Relaxed structures from a DFT study of Ge on Al's site in GaAlAs2 (P-4m2)

They can include metastable forms and reference structures, such as a clean host or a free molecule. Learned potentials proposed many of the starting structures, and made any amorphous part.

A periodic cell (Al11As24Ga12Ge, charge +1), relaxed in r2SCAN:
48
Lattice="-4.0142 -8.0284 -5.6691 4.0142 -8.0284 5.6691 -8.0284 4.0142 5.6691" pbc="T T T"
Al -6.019 -6.017 -2.789
As -1.989 -12.034 -1.405
As -6.016 -8.038 -1.42
As -1.996 -8.033 -1.407
As -6.023 -3.999 -1.406
As -1.996 -4.013 -1.413
Ga -4.001 -12.039 0.006
Ga -8.015 -8.038 0.012
Ga -4.03 -8.014 0.017
Ga -8.04 -4.044 0.007
Ga -4.029 -4.035 0.016
As 0.006 -14.05 1.422
As -3.989 -10.031 1.418
As 0.007 -10.022 1.428
As -8.014 -6.033 1.431
As -4.003 -6.023 1.442
As -8.008 -2.005 1.418
As -4.008 -2.018 1.416
As -0.006 -2.028 1.416
As 0.012 -6.029 1.457
Al -6 -10.027 2.828
Al -1.997 -10.027 2.846
Al -10.03 -6.036 2.815
Al -6.012 -6.016 2.846
Ge -10.026 -2.008 2.836
Al -2.007 -2.017 2.842
Al -2.003 -6.025 2.863
Al -5.995 -2.013 2.868
As -6.004 -12.036 4.234
As -6.009 -8.027 4.242
As -5.999 0.001 4.248
As -1.996 -8.036 4.269
As 2.022 -8.032 4.267
As -5.998 -4.018 4.258
As -1.993 -4.014 4.256
Ga -7.997 -8.001 5.67
Ga -4.018 -7.998 5.669
Ga 0.013 -8.029 5.685
Ga -7.986 -3.992 5.687
Ga -3.991 -4.01 5.684
Ga -7.986 -0.037 5.683
Ga -7.995 3.985 5.664
As -3.986 -6.016 7.102
As 0.034 -6.017 7.093
As -4 -2.009 7.102
Al -5.998 -6.003 8.487
Al -1.974 -6.023 8.507
Al -5.995 -2.006 8.525

A periodic cell (Al11As24Ga12Ge, charge -1), relaxed in r2SCAN:
48
Lattice="-4.0142 -8.0284 -5.6691 4.0142 -8.0284 5.6691 -8.0284 4.0142 5.6691" pbc="T T T"
Al -5.948 -6.031 -2.92
As -6.046 -4.045 -1.452
As -2.016 -12.048 -1.434
As -2.016 -8.114 -1.367
As -6.041 -8.016 -1.441
As -2.031 -3.952 -1.382
Ga -8.066 -4.032 -0.066
Ga -4.045 -8.029 0.005
Ga -4.061 -4.009 0.003
Ga -0.009 -3.939 0.024
Ga -0.04 -15.978 0.053
Ga -0.037 -12.14 0.061
Ga -0.004 -8.108 0.052
As -7.986 -1.996 1.282
As -4.032 -10.047 1.415
As -8.045 -6.008 1.4
As -4.03 -6.022 1.42
As -0.017 -6.02 1.389
As -4.021 -2.001 1.429
As 0.16 -14.063 1.519
As 0 -10.092 1.455
As 0.002 -1.968 1.454
Al -6.043 -10.033 2.825
Al -2.019 -10.047 2.839
Al -10.033 -6.032 2.831
Al -6.044 -6.022 2.823
Al -2.004 -6.018 2.816
Al 1.975 -6.023 2.825
Al -6.061 -1.995 2.823
Al -2.01 -2 2.838
Ge -8.864 -2.014 3.626
As -6.08 -12.043 4.221
As -6.076 -8.021 4.225
As -2.012 -8.021 4.22
As 1.996 -8.03 4.231
As -6.043 -4.027 4.235
As -2.022 -4.016 4.23
As -6.038 0.037 4.229
Ga -4.046 -8.002 5.601
Ga -0.011 -4.025 5.649
Ga -4.033 0.012 5.649
Ga -0.008 -8.03 5.658
Ga -4.032 -4.014 5.653
As -4.021 -6.026 7.065
As 0.006 -6.023 7.078
As -4.039 -2.003 7.071
Al -6.015 -6.021 8.497
Al -2.009 -6.006 8.481

A periodic cell (Al11As24Ga12Ge, atomic moments summing to 0.5 μB), relaxed in r2SCAN:
48
Lattice="-4.0142 -8.0284 -5.6691 4.0142 -8.0284 5.6691 -8.0284 4.0142 5.6691" pbc="T T T"
Al -6.005 -6.026 -2.826
As -1.994 -12.058 -1.414
As -2.005 -8.106 -1.38
As -6.01 -8.028 -1.415
As -6.005 -4.02 -1.424
As -2.001 -3.932 -1.375
Ga -3.999 -12.042 0.011
Ga -8.019 -8.03 0.005
Ga -4.019 -8.043 0.026
Ga -8.018 -4.036 -0.005
Ga -4.019 -4.001 0.02
Ga 0.02 -3.999 0.028
As -0.005 -14.056 1.399
As -4.004 -10.044 1.446
As 0.008 -10.044 1.439
As -8.018 -6.028 1.432
As -3.997 -6.02 1.424
As 0.023 -6.021 1.423
As -7.963 -2.009 1.375
As -4 -2.003 1.445
As 0.016 -1.995 1.446
Al -6.013 -10.039 2.847
Al 2.012 -10.012 2.841
Al -10.022 -6.047 2.846
Al -6.005 -6.02 2.835
Al -1.984 -6.013 2.832
Al -1.995 -10.031 2.855
Ge -9.999 -2.005 2.872
Al -6.003 -2.004 2.858
Al -1.99 -2.01 2.855
As -6.011 -12.052 4.244
As -6.012 -8.026 4.243
As -1.986 -8.014 4.246
As 2.017 -8.02 4.251
As -6.01 -4.02 4.251
As -1.992 -4.018 4.254
As -6.018 0.009 4.255
Ga -8.011 -8.023 5.672
Ga -4.001 -8.012 5.655
Ga 0.016 -8.033 5.681
Ga -8.009 -4.025 5.686
Ga -4 -4.017 5.677
Ga -8.012 4.002 5.664
As -4.008 -6.024 7.097
As 0.015 -6.023 7.097
As -3.998 -2.009 7.093
Al -1.996 -6.024 8.503
Al -5.998 -2.008 8.517

A periodic cell (Al11As24Ga12Ge, charge -1), relaxed in r2SCAN:
48
Lattice="-4.0142 -8.0284 -5.6691 4.0142 -8.0284 5.6691 -8.0284 4.0142 5.6691" pbc="T T T"
Ga -4.016 -8.022 -5.657
Al -5.983 -6.038 -2.859
Al -2.023 -10.086 -2.804
As -6.009 -4.039 -1.458
As -2.011 -12.089 -1.424
As -6.052 -8.025 -1.42
As -2.073 -3.827 -1.354
As -2.092 -8.207 -1.344
Ga -8.029 -4.03 -0.069
Ga -0.001 -12.059 0.017
Ga -4.068 -8.078 0.035
Ga -0.058 -8.063 -0.004
Ga -4.05 -3.967 0.025
Ga -0.05 -3.951 -0.002
As -7.913 -2.002 1.234
As 0.038 -14.058 1.421
As -0.008 -10.046 1.436
As -8.063 -6.014 1.405
As -4.03 -6.019 1.403
As -0.005 -6.002 1.363
As -4.052 -10.062 1.464
As -4.019 -1.98 1.455
As 0.003 -1.989 1.455
Al -6.062 -10.052 2.846
Al -2.018 -10.035 2.842
Al 1.983 -9.985 2.847
Al -6.045 -6.02 2.808
Al -1.994 -5.992 2.785
Al 1.99 -6.022 2.818
Al -6.047 -1.991 2.802
Ge -9.906 -2.007 2.928
Al -2.005 -2.001 2.851
As -6.057 -12.069 4.225
As -6.045 -8.024 4.22
As -1.982 -7.987 4.191
As 2.013 -7.992 4.238
As -6.074 -4.01 4.216
As -2.019 -4.015 4.238
As -6.076 0.011 4.228
Ga -3.998 -8.014 5.585
Ga -4.052 -4.021 5.64
Ga 0.003 -8.026 5.659
Ga -0.006 -4.019 5.669
Ga -4.059 0.006 5.653
As -4.05 -6.031 7.059
As -0.001 -6.027 7.09
As -4.036 -2.013 7.063
Al -2.035 -6.028 8.469

A periodic cell (Al23As48Ga24Ge, charge +1), relaxed in r2SCAN:
96
Lattice="8.0284 0 -11.3381 4.0142 12.0426 -5.6691 8.0284 4.0142 11.3381" pbc="T T T"
As 10.031 8.029 -12.767
As 10.025 12.034 -12.759
As 14.053 12.043 -12.751
Ga 8.04 4.038 -11.353
Ga 12.037 8.038 -11.354
Ga 12.012 12.059 -11.329
As 8.029 2.003 -9.924
As 8.021 6.027 -9.922
As 12.053 6.035 -9.921
As 8.029 10.032 -9.916
As 12.047 10.039 -9.925
As 16.063 14.049 -9.9
Al 6.013 2.005 -8.474
Ge 10.039 2.006 -8.506
Al 10.036 6.026 -8.539
Al 10.035 10.032 -8.508
Al 14.048 10.04 -8.506
Al 14.051 14.049 -8.491
As 6.01 4.018 -7.09
As 10.041 4.013 -7.081
As 6.016 8.026 -7.096
As 10.039 8.013 -7.098
As 14.049 8.031 -7.098
As 6.022 12.04 -7.103
As 10.033 12.042 -7.086
As 14.044 12.041 -7.089
Ga 7.998 3.998 -5.661
Ga 12.081 3.997 -5.655
Ga 8.025 8.019 -5.686
Ga 12.046 8.023 -5.676
Ga 4.03 12.009 -5.679
Ga 8.016 12.01 -5.681
Ga 12.042 12.034 -5.664
Ga 16.052 12.037 -5.671
As 4.011 2.006 -4.253
As 8.035 6.015 -4.256
As 12.037 6.016 -4.254
As 8.036 10.02 -4.252
As 16.054 10.033 -4.251
As 12.029 14.047 -4.253
As 8.028 2.008 -4.234
As 4.014 6.018 -4.246
As 4.007 10.021 -4.249
As 12.047 10.024 -4.246
As 16.044 14.044 -4.25
Al 6.022 10.025 -2.866
Al 6.009 2.005 -2.833
Al 6.021 6.021 -2.84
Al 10.036 6.014 -2.833
Al 14.052 6.015 -2.842
Al 10.043 10.026 -2.836
Al 14.055 10.028 -2.832
Al 18.06 10.04 -2.844
Al 10.048 14.048 -2.807
Al 14.039 14.047 -2.835
Al 18.052 14.046 -2.841
As 2.007 4.014 -1.435
As 6.019 4.011 -1.418
As 10.035 4.013 -1.416
As 14.053 4.021 -1.412
As 6.023 8.037 -1.427
As 10.039 8.022 -1.425
As 14.05 8.015 -1.418
As 10.045 12.034 -1.422
As 14.048 12.039 -1.427
Ga 4 4.049 -0.015
Ga 8.027 4.017 0.003
Ga 12.042 4.01 0.005
Ga 8.032 8.024 -0.008
Ga 12.042 8.027 0.002
Ga 12.052 12.037 0.005
Ga 16.053 12.05 -0.009
Ga 8.064 12.055 0.015
Ga 16.044 16.051 0.003
As 4.017 2.009 1.41
As 8.038 6.023 1.421
As 12.058 6.02 1.42
As 8.02 10.033 1.411
As 12.04 10.032 1.422
As 12.043 14.046 1.42
Al 6.032 6.027 2.832
Al 10.046 6.022 2.835
Al 10.03 10.038 2.829
Al 14.044 10.036 2.831
Al 14.049 14.042 2.827
Al 10.05 14.051 2.847
As 6.034 4.019 4.245
As 10.034 4.013 4.243
As 10.029 8.031 4.241
As 10.031 12.039 4.246
Ga 8.039 4.013 5.674
Ga 8.024 8.029 5.665
Ga 12.027 8.031 5.669
Ga 12.037 12.028 5.661
As 8.028 6.021 7.085
Al 10.034 6.02 8.492

A periodic cell (Al23As48Ga24Ge, charge -1), relaxed in r2SCAN:
96
Lattice="8.0284 0 -11.3381 4.0142 12.0426 -5.6691 8.0284 4.0142 11.3381" pbc="T T T"
Al 10.05 10.041 -14.17
As 10.03 8.029 -12.762
As 10.031 12.067 -12.786
As 14.035 11.975 -12.722
Ga 7.999 0.118 -11.264
Ga 8.005 3.899 -11.255
Ga 8.028 8.013 -11.327
Ga 12.04 8.03 -11.345
Ga 8.041 12.039 -11.345
Ga 12.014 12.048 -11.341
As 8.026 5.996 -9.927
As 12.048 6.021 -9.924
As 8.023 10.034 -9.915
As 12.043 10.034 -9.918
As 16.058 14.043 -9.917
As 8.233 2.005 -9.763
Al 6.106 2.006 -8.602
Al 6.036 6.014 -8.495
Al 10.03 6.026 -8.526
Al 10.038 10.029 -8.509
Al 14.043 10.031 -8.49
Al 14.057 14.049 -8.505
As 6.016 3.987 -7.115
As 6.015 8.032 -7.095
As 10.036 8.025 -7.093
As 14.039 8.026 -7.081
As 5.972 12.039 -7.089
As 10.041 12.034 -7.101
As 14.042 12.046 -7.086
As 10.023 4.077 -7.05
Ga 4.035 4.005 -5.661
Ga 7.999 4.008 -5.672
Ga 4.012 8.043 -5.66
Ga 8.024 8.033 -5.677
Ga 12.033 8.032 -5.656
Ga 8.003 12.017 -5.72
Ga 16.052 12.043 -5.668
Ga 12.036 12.058 -5.657
Ga 12.041 4.073 -5.618
As 8.03 6.026 -4.253
As 8.033 10.039 -4.253
As 4.01 10.062 -4.264
As 16.07 14.056 -4.251
As 4.017 1.999 -4.24
As 8.03 2.007 -4.245
As 4.012 6.023 -4.246
As 12.054 6.064 -4.191
As 12.04 10.044 -4.246
As 16.052 10.035 -4.249
As 12.043 14.048 -4.215
Al 6.013 10.027 -2.86
Al 2.011 2.008 -2.82
Al 6.024 2.005 -2.833
Al 6.027 6.025 -2.841
Al 10.025 6.026 -2.82
Al 14.058 6.038 -2.795
Al 10.037 10.034 -2.829
Al 14.048 10.035 -2.828
Al 18.056 10.029 -2.833
Al 14.065 14.047 -2.837
As 1.959 4.02 -1.417
As 6.027 4.021 -1.432
As 10.025 4.011 -1.419
As 14.056 4.012 -1.418
As 6.021 8.029 -1.426
As 10.023 8.031 -1.41
As 14.062 8.046 -1.402
As 10.034 12.025 -1.408
As 14.054 12.044 -1.417
Ga 3.991 4.04 -0.051
Ga 8.022 3.995 0.011
Ga 12.044 4.027 -0.009
Ga 8.019 8.017 0.011
Ga 12.043 8.016 -0.001
Ga 8.028 11.974 0.046
Ga 12.042 12.025 0.002
As 4.05 2.006 1.295
As 8.026 6.009 1.426
As 12.041 6.019 1.431
As 12.051 10.022 1.432
As 12.035 14.047 1.41
As 8.046 9.986 1.48
Al 5.975 2.008 2.845
Al 6.022 6.02 2.841
Al 10.039 6.017 2.839
Al 10.031 14.053 2.837
Al 14.034 14.058 2.832
Al 10.058 10.018 2.865
Ge 3.185 2.004 3.62
As 6.019 4.031 4.265
As 10.042 4.01 4.251
As 10.047 8.014 4.271
As 10.036 12.043 4.253
Ga 8.03 4.028 5.669
Ga 8.024 8.021 5.675
As 8.027 6.023 7.109

A periodic cell (Al23As48Ga24Ge, atomic moments summing to 0.5 μB), relaxed in r2SCAN:
96
Lattice="8.0284 0 -11.3381 4.0142 12.0426 -5.6691 8.0284 4.0142 11.3381" pbc="T T T"
Al 10.038 10.039 -14.173
As 10.031 8.032 -12.763
As 10.037 12.045 -12.758
As 14.046 11.966 -12.709
Ga 12.036 8.03 -11.34
Ga 12.028 12.034 -11.319
As 7.972 2.005 -9.959
As 8.028 6.025 -9.92
As 12.038 6.024 -9.918
As 8.024 10.036 -9.914
As 12.038 10.027 -9.907
As 16.061 14.046 -9.913
Ge 10.042 2.002 -8.5
Al 6.023 6.021 -8.504
Al 10.033 6.04 -8.508
Al 10.032 10.034 -8.502
Al 14.049 10.035 -8.5
As 6.017 4.015 -7.09
As 6.017 8.03 -7.095
As 10.032 8.038 -7.085
As 14.047 8.028 -7.087
As 6.017 12.047 -7.094
As 10.04 12.043 -7.099
As 14.05 12.045 -7.093
As 10.035 4.074 -7.05
Ga 4.012 4.016 -5.664
Ga 8.014 4.021 -5.659
Ga 12.053 4.017 -5.652
Ga 4.013 8.034 -5.668
Ga 8.023 8.03 -5.672
Ga 12.039 8.026 -5.666
Ga 8.031 12.031 -5.686
Ga 12.041 12.047 -5.673
Ga 16.055 12.042 -5.67
As 12.033 10.04 -4.253
As 4.015 2.006 -4.247
As 8.024 2.011 -4.245
As 4.015 6.026 -4.248
As 8.028 6.031 -4.24
As 12.05 6.026 -4.235
As 4.018 10.041 -4.244
As 8.031 10.038 -4.248
As 16.053 10.037 -4.246
As 12.053 14.05 -4.246
As 16.063 14.05 -4.248
Al 2.008 2.011 -2.836
Al 6.019 2.01 -2.833
Al 10.035 2.008 -2.837
Al 6.023 6.026 -2.837
Al 10.037 6.022 -2.831
Al 14.057 6.029 -2.828
Al 6.025 10.01 -2.837
Al 10.034 10.039 -2.831
Al 14.039 10.044 -2.843
Al 14.059 14.053 -2.836
As 2.005 4.02 -1.426
As 6.026 4.021 -1.432
As 10.034 4.013 -1.422
As 14.039 4.014 -1.429
As 6.02 8.019 -1.412
As 10.035 8.031 -1.421
As 14.045 8.042 -1.429
As 10.032 12.046 -1.418
As 14.049 12.046 -1.425
Ga 4.019 4.03 -0.017
Ga 8.026 4.014 0
Ga 12.04 4.016 0.001
Ga 8.028 8.024 0.004
Ga 12.041 8.031 0
Ga 16.051 8.04 -0.01
Ga 8.037 12.031 0.018
Ga 12.042 12.04 -0.001
Ga 16.053 12.048 -0.002
Ga 16.054 16.054 0.001
As 4.082 2.009 1.373
As 8.018 6.018 1.424
As 12.032 6.023 1.422
As 8.034 10.025 1.435
As 12.043 10.035 1.425
As 12.04 14.049 1.418
Al 6.04 2.014 2.843
Al 6.014 6.022 2.836
Al 10.026 6.024 2.833
Al 14.034 6.023 2.838
Al 10.04 10.03 2.844
Al 10.037 14.047 2.835
Al 14.045 14.052 2.834
As 10.037 4.018 4.246
As 10.036 12.041 4.249
As 6.021 4.019 4.255
As 10.037 8.025 4.254
Ga 8.032 4.017 5.669
Ga 8.026 8.03 5.671
Ga 12.032 16.044 5.653
As 8.03 6.023 7.091
Al 10.035 10.04 8.498

A periodic cell (Al11As24Ga12Ge, charge +1), relaxed in HSE06:
48
Lattice="-4.0142 -8.0284 -5.6691 4.0142 -8.0284 5.6691 -8.0284 4.0142 5.6691" pbc="T T T"
Al -6.018 -6.021 -2.796
As -1.991 -12.04 -1.406
As -6.016 -8.037 -1.421
As -1.997 -8.023 -1.417
As -6.017 -4.005 -1.412
As -1.999 -4.022 -1.416
Ga -4.001 -12.039 0.011
Ga -8.014 -8.038 0.015
Ga -4.029 -8.014 0.016
Ga -8.036 -4.039 0.001
Ga -4.029 -4.033 0.022
As 0.015 -14.048 1.424
As -3.99 -10.028 1.421
As 0.008 -10.024 1.43
As -8.015 -6.026 1.426
As -4.003 -6.025 1.44
As 0.015 -6.025 1.447
As -8.02 -2.009 1.428
As -4.008 -2.013 1.421
As 0.001 -2.024 1.423
Al -6 -10.03 2.834
Al -1.997 -10.026 2.847
Al -10.024 -6.038 2.82
Al -6.013 -6.018 2.845
Ge -10.024 -2.007 2.841
Al -2.004 -2.018 2.844
Al -1.998 -6.024 2.856
Al -5.998 -2.013 2.867
As -6.008 -12.041 4.239
As -6.005 -8.027 4.245
As -5.999 0 4.25
As -1.998 -8.032 4.265
As 2.022 -8.033 4.263
As -6.002 -4.019 4.257
As -1.991 -4.017 4.256
Ga -7.998 -7.998 5.669
Ga -4.016 -8.002 5.674
Ga 0.012 -8.028 5.683
Ga -7.989 -3.995 5.687
Ga -3.992 -4.008 5.681
Ga -7.988 -0.027 5.683
Ga -7.999 3.985 5.668
As -3.989 -6.014 7.099
As 0.03 -6.021 7.095
As -3.998 -2.01 7.103
Al -5.999 -6.007 8.488
Al -1.979 -6.024 8.508
Al -5.996 -2.007 8.521

A periodic cell (Al11As24Ga12Ge, charge -1), relaxed in HSE06:
48
Lattice="-4.0142 -8.0284 -5.6691 4.0142 -8.0284 5.6691 -8.0284 4.0142 5.6691" pbc="T T T"
Al -5.931 -6.031 -2.946
As -6.041 -8.004 -1.453
As -6.043 -4.059 -1.461
As -2.013 -12.049 -1.437
As -2.022 -8.108 -1.38
As -2.032 -3.956 -1.388
Ga -8.062 -4.034 -0.067
Ga -0.011 -8.116 0.043
Ga -4.05 -8.026 -0.003
Ga -4.06 -4.01 0.002
Ga -0.015 -3.938 0.03
Ga -0.046 -15.945 0.06
Ga -0.044 -12.166 0.067
As -7.996 -1.997 1.289
As -0.005 -10.109 1.446
As -4.029 -10.042 1.416
As -8.041 -6.008 1.405
As -4.027 -6.022 1.421
As -0.015 -6.028 1.38
As -4.016 -2.003 1.43
As 0.001 -1.946 1.444
As 0.204 -14.059 1.552
Al -2.017 -10.053 2.841
Al -6.04 -10.036 2.829
Al 2.001 -10.034 2.827
Al -10.039 -6.033 2.827
Al -6.039 -6.022 2.83
Al -1.998 -6.017 2.816
Al 1.975 -6.024 2.822
Al -6.06 -1.992 2.823
Al -2.007 -1.997 2.837
Ge -8.867 -2.014 3.627
As -6.085 -12.044 4.231
As -6.087 -8.025 4.23
As -2.014 -8.023 4.219
As 1.996 -8.029 4.23
As -6.045 -4.021 4.236
As -2.022 -4.014 4.233
As -6.044 0.034 4.236
Ga -4.051 -8.003 5.6
Ga -4.028 0.015 5.647
Ga -0.01 -8.03 5.659
Ga -4.034 -4.017 5.656
Ga -0.007 -4.021 5.652
As -4.025 -6.03 7.072
As 0.004 -6.022 7.081
As -4.035 -2.001 7.071
Al -2.011 -6.007 8.485

A periodic cell (Al11As24Ga12Ge, net moment 1 μB), relaxed in HSE06:
48
Lattice="-4.0142 -8.0284 -5.6691 4.0142 -8.0284 5.6691 -8.0284 4.0142 5.6691" pbc="T T T"
Al -6.009 -6.028 -2.823
Ge -1.981 -6.017 -2.796
As -1.996 -12.057 -1.41
As -2.005 -8.109 -1.381
As -6.014 -8.032 -1.413
As -6 -4.022 -1.421
As -2 -3.926 -1.37
Ga -4.004 -12.043 0.014
Ga -8.024 -8.032 0.01
Ga -4.019 -8.038 0.024
Ga 0.015 -8.043 0.02
Ga -8.017 -4.029 -0.009
Ga -4.014 -3.999 0.028
Ga 0.016 -3.998 0.034
As -0.014 -14.054 1.398
As -4.007 -10.041 1.441
As 0.005 -10.047 1.445
As -8.018 -6.023 1.426
As -4.004 -6.02 1.429
As 0.019 -6.025 1.424
As -7.97 -2.012 1.383
As -4.003 -1.998 1.447
As 0.018 -1.993 1.448
Al -6.012 -10.045 2.85
Al 2.013 -10.014 2.843
Al -10.02 -6.047 2.847
Al -6.012 -6.02 2.839
Al -1.988 -6.01 2.833
Al -2.001 -10.034 2.854
Al -6.007 -2 2.857
Al -1.992 -2.012 2.854
As -6.017 -12.058 4.247
As -6.009 -8.029 4.242
As -1.991 -8.014 4.241
As 2.015 -8.018 4.249
As -6.016 -4.016 4.25
As -2 -4.016 4.259
As -6.022 0.011 4.257
Ga -8.01 -8.021 5.671
Ga -4 -8.019 5.659
Ga 0.011 -8.031 5.677
Ga -4.008 -4.016 5.679
Ga -8.017 4.002 5.668
As -4.01 -6.026 7.095
As 0.014 -6.026 7.096
As -3.998 -2.01 7.099
Al -1.998 -6.025 8.5
Al -6.003 -2.006 8.516

A periodic cell (Al11As24Ga12Ge, charge +1), relaxed in DD-RSH-CAM:
48
Lattice="-4.0142 -8.0284 -5.6691 4.0142 -8.0284 5.6691 -8.0284 4.0142 5.6691" pbc="T T T"
Al -6.017 -6.017 -2.789
As -1.991 -12.035 -1.413
As -6.018 -8.039 -1.428
As -1.994 -8.033 -1.414
As -6.021 -4 -1.413
As -1.998 -4.014 -1.421
Ga -4.001 -12.041 0.01
Ga -8.014 -8.041 0.016
Ga -4.031 -8.01 0.015
Ga -12.009 -4.045 -0.001
Ga -8.041 -4.041 0.005
Ga -4.029 -4.038 0.02
As 0.006 -14.047 1.426
As -3.989 -10.028 1.422
As 0.007 -10.024 1.438
As -8.014 -6.03 1.435
As -8.008 -2.007 1.429
As -4.008 -2.015 1.42
As -0.006 -2.03 1.426
As -4.003 -6.025 1.451
As 0.012 -6.026 1.461
Al -5.998 -10.027 2.828
Al -1.999 -10.028 2.846
Al -10.028 -6.036 2.815
Al -6.014 -6.017 2.846
Ge -10.028 -2.009 2.836
Al -2.008 -2.018 2.842
Al -2.001 -6.025 2.862
Al -5.993 -2.013 2.867
As -6.006 -12.037 4.226
As -6.006 -8.028 4.236
As -1.991 -4.014 4.25
As -5.997 0.001 4.241
As -1.998 -8.037 4.261
As 2.025 -8.033 4.261
As -6.001 -4.019 4.25
Ga -7.997 -7.997 5.668
Ga -4.018 -8 5.673
Ga 0.012 -8.026 5.682
Ga -7.985 -3.994 5.69
Ga -3.992 -4.007 5.681
Ga -7.987 -0.034 5.681
As -3.985 -6.013 7.106
As 0.034 -6.019 7.104
As -4 -2.011 7.112
Al -5.996 -6.003 8.486
Al -1.976 -6.024 8.507
Al -5.997 -2.007 8.525

A periodic cell (Al11As24Ga12Ge, charge -1), relaxed in DD-RSH-CAM:
48
Lattice="-4.0142 -8.0284 -5.6691 4.0142 -8.0284 5.6691 -8.0284 4.0142 5.6691" pbc="T T T"
Al -5.925 -6.031 -2.947
As -6.042 -8.003 -1.46
As -6.045 -4.06 -1.466
As -2.01 -12.05 -1.439
As -2.025 -8.11 -1.388
As -2.035 -3.956 -1.397
Ga -8.065 -4.037 -0.067
Ga -0.012 -8.115 0.041
Ga -4.052 -8.025 -0.004
Ga -4.062 -4.011 0.001
Ga -0.017 -3.941 0.027
Ga -0.045 -15.941 0.066
Ga -0.042 -12.17 0.073
As -7.995 -1.997 1.292
As -4.029 -10.041 1.422
As -8.041 -6.01 1.411
As -4.026 -6.022 1.427
As -0.017 -6.029 1.385
As -4.015 -2.004 1.435
As 0.001 -1.948 1.447
As -0.006 -10.107 1.451
As 0.219 -14.059 1.569
Al -2.018 -10.052 2.842
Al -6.04 -10.035 2.829
Al 2.001 -10.032 2.827
Al -10.039 -6.036 2.826
Al -6.04 -6.022 2.83
Al -1.998 -6.017 2.818
Al 1.974 -6.023 2.822
Al -6.059 -1.992 2.822
Al -2.006 -1.997 2.837
Ge -8.869 -2.015 3.625
As -6.088 -12.043 4.225
As -6.09 -8.024 4.225
As -2.014 -8.023 4.215
As 1.998 -8.027 4.227
As -6.046 -4.021 4.229
As -2.022 -4.014 4.228
As -6.046 0.035 4.228
Ga -4.053 -8 5.6
Ga -4.03 0.015 5.645
Ga -0.009 -8.03 5.659
Ga -4.034 -4.017 5.655
Ga -0.007 -4.021 5.652
As -4.025 -6.029 7.078
As 0.008 -6.022 7.087
As -4.035 -2 7.076
Al -2.01 -6.006 8.485

A periodic cell (Al11As24Ga12Ge, net moment 1 μB), relaxed in DD-RSH-CAM:
48
Lattice="-4.0142 -8.0284 -5.6691 4.0142 -8.0284 5.6691 -8.0284 4.0142 5.6691" pbc="T T T"
Al -6.009 -6.028 -2.821
Ge -1.976 -6.018 -2.791
As -1.992 -12.059 -1.413
As -2.008 -8.112 -1.391
As -6.013 -8.032 -1.418
As -6.004 -4.022 -1.425
As -2 -3.925 -1.381
Ga -4.004 -12.04 0.012
Ga -8.025 -8.03 0.008
Ga -4.019 -8.039 0.024
Ga -12.029 -4.025 -0.001
Ga -8.02 -4.031 -0.006
Ga -4.015 -3.999 0.024
Ga 0.015 -4.002 0.033
As -0.008 -14.055 1.411
As -4.006 -10.041 1.45
As 0.003 -10.042 1.446
As -8.019 -6.026 1.435
As -4.004 -6.018 1.431
As 0.02 -6.027 1.432
As -7.974 -2.009 1.387
As 0.015 -1.994 1.45
As -4.004 -2.003 1.455
Al -6.013 -10.045 2.849
Al 2.01 -10.01 2.841
Al -10.023 -6.051 2.846
Al -6.01 -6.019 2.839
Al -1.99 -6.011 2.834
Al -1.999 -10.032 2.857
Al -6.009 -2.001 2.859
Al -1.992 -2.012 2.855
As -6.015 -12.057 4.241
As -6.011 -8.029 4.235
As -1.99 -8.013 4.24
As 2.016 -8.016 4.245
As -6.014 -4.017 4.246
As -6.025 0.012 4.25
As -2.001 -4.017 4.253
Ga -8.008 -8.022 5.674
Ga -4.004 -8.016 5.658
Ga 0.013 -8.034 5.679
Ga -8.014 -4.026 5.686
Ga -4.007 -4.018 5.68
As -4.01 -6.028 7.104
As 0.017 -6.024 7.097
As -3.997 -2.008 7.1
Al -1.995 -6.024 8.499
Al -5.999 -2.005 8.517
